Relaxed surfaces of ZnGa2GeN4 (I-42m)

Miller indices refer to the conventional cell with roughly a = 4.6 Å, c = 9.0 Å. A slab's termination, or an adsorbate's site, needn't be the most stable one. Unless it was free, the lattice is the bulk crystal's, which may come from another functional.

A (102) slab with H added as an adsorbate (Ga20Ge10HN40Zn10, net moment 1 μB), relaxed in r2SCAN with the first 48 atoms held:
81
Lattice="9.0486 0 0 0 12.6689 0 0 0 20.3776" pbc="T T F"
N 0.978 4.799 5.645
N 5.502 4.799 5.645
N 1.169 1.639 5.664
N 5.693 1.639 5.664
Zn 0.205 0.019 5.85
Zn 4.729 0.019 5.85
N 1.027 7.836 5.831
N 5.551 7.836 5.831
N 1.142 11 5.795
N 5.666 11 5.795
Ga 0.19 3.142 5.947
Ga 4.714 3.142 5.947
Ge 0.157 6.289 6.049
Ge 4.682 6.289 6.049
Ga 0.16 9.476 6.026
Ga 4.684 9.476 6.026
Ga 2.214 1.549 7.252
Ga 6.738 1.549 7.252
Zn 2.225 4.699 7.338
Zn 6.749 4.699 7.338
N 3.265 9.507 7.296
N 7.79 9.507 7.296
Ge 2.215 11.068 7.274
Ge 6.74 11.068 7.274
N 3.282 12.584 7.328
N 7.806 12.584 7.328
N 3.403 3.092 7.389
N 7.928 3.092 7.389
N 3.396 6.341 7.357
N 7.92 6.341 7.357
Ga 2.244 7.881 7.38
Ga 6.768 7.881 7.38
Ga 4.49 12.619 8.846
Ga 9.014 12.619 8.846
N 1.022 1.574 8.887
N 5.546 1.574 8.887
Ge 4.471 3.103 8.939
Ge 8.995 3.103 8.939
Zn 4.503 9.437 8.939
Zn 9.027 9.437 8.939
N 1.176 11.08 8.872
N 5.7 11.08 8.872
N 1.022 4.632 8.991
N 5.546 4.632 8.991
Ga 4.49 6.256 9.031
Ga 9.014 6.256 9.031
N 1.176 7.795 9.006
N 5.7 7.795 9.006
Zn 6.775 1.458 10.524
N 3.395 3.111 10.492
N 7.922 3.135 10.485
Ga 2.249 4.652 10.531
N 7.785 6.284 10.538
Ga 2.206 11.026 10.524
Ga 6.803 11.023 10.495
N 3.405 12.537 10.513
N 7.962 12.535 10.506
Zn 2.186 1.465 10.572
Ga 6.713 4.654 10.617
N 3.275 6.286 10.557
Ge 2.217 7.823 10.601
Ge 6.738 7.834 10.599
N 3.258 9.374 10.573
N 7.806 9.365 10.59
Ga 4.678 9.414 11.837
Ge 4.686 12.576 11.818
Ga 0.133 2.928 11.902
Ga 4.734 3.036 11.911
Ga 0.189 9.428 11.874
Zn 4.752 6.198 12.018
Zn 0.113 6.265 11.97
N 5.557 11.035 12.04
N 1.064 4.561 12.136
N 1.147 7.86 12.09
N 5.663 7.883 12.077
N 1.051 11.043 12.052
Ge 9.013 12.54 12.137
N 1.012 1.379 12.219
N 5.515 1.397 12.225
N 5.681 4.56 12.218
H 1.648 4.535 12.969

A (102) slab with H added as an adsorbate (Ga20Ge10HN40Zn10, net moment 1 μB), relaxed in HSE06+D4 with the first 48 atoms held:
81
Lattice="9.0486 0 0 0 12.6689 0 0 0 20.3776" pbc="T T F"
N 0.978 4.799 5.645
N 5.502 4.799 5.645
N 1.169 1.639 5.664
N 5.693 1.639 5.664
Zn 0.205 0.019 5.85
Zn 4.729 0.019 5.85
N 1.027 7.836 5.831
N 5.551 7.836 5.831
N 1.142 11 5.795
N 5.666 11 5.795
Ga 0.19 3.142 5.947
Ga 4.714 3.142 5.947
Ge 0.157 6.289 6.049
Ge 4.682 6.289 6.049
Ga 0.16 9.476 6.026
Ga 4.684 9.476 6.026
Ga 2.214 1.549 7.252
Ga 6.738 1.549 7.252
Zn 2.225 4.699 7.338
Zn 6.749 4.699 7.338
N 3.265 9.507 7.296
N 7.79 9.507 7.296
Ge 2.215 11.068 7.274
Ge 6.74 11.068 7.274
N 3.282 12.584 7.328
N 7.806 12.584 7.328
N 3.403 3.092 7.389
N 7.928 3.092 7.389
N 3.396 6.341 7.357
N 7.92 6.341 7.357
Ga 2.244 7.881 7.38
Ga 6.768 7.881 7.38
Ga 4.49 12.619 8.846
Ga 9.014 12.619 8.846
N 1.022 1.574 8.887
N 5.546 1.574 8.887
Ge 4.471 3.103 8.939
Ge 8.995 3.103 8.939
Zn 4.503 9.437 8.939
Zn 9.027 9.437 8.939
N 1.176 11.08 8.872
N 5.7 11.08 8.872
N 1.022 4.632 8.991
N 5.546 4.632 8.991
Ga 4.49 6.256 9.031
Ga 9.014 6.256 9.031
N 1.176 7.795 9.006
N 5.7 7.795 9.006
Zn 6.786 1.457 10.503
N 3.395 3.114 10.475
N 7.924 3.14 10.468
Ga 2.252 4.653 10.51
N 3.268 6.287 10.538
N 7.783 6.285 10.522
Ga 2.212 11.022 10.505
Ga 6.809 11.018 10.476
N 3.408 12.529 10.498
N 7.962 12.528 10.49
Zn 2.197 1.462 10.55
Ga 6.718 4.656 10.595
Ge 2.219 7.822 10.582
Ge 6.741 7.831 10.579
N 3.254 9.368 10.56
N 7.8 9.359 10.575
Ga 0.188 9.427 11.841
Ga 4.679 9.412 11.806
Ge 4.694 12.572 11.779
Ga 0.136 2.928 11.868
Ga 4.735 3.033 11.88
Zn 4.743 6.199 12.001
Zn 0.109 6.261 11.955
N 5.658 7.884 12.041
N 1.042 11.041 12.014
N 5.549 11.034 12.004
N 1.067 4.555 12.108
N 1.139 7.861 12.054
Ge 9.013 12.537 12.105
N 0.999 1.377 12.181
N 5.503 1.393 12.189
N 5.672 4.558 12.177
H 1.646 4.523 12.94
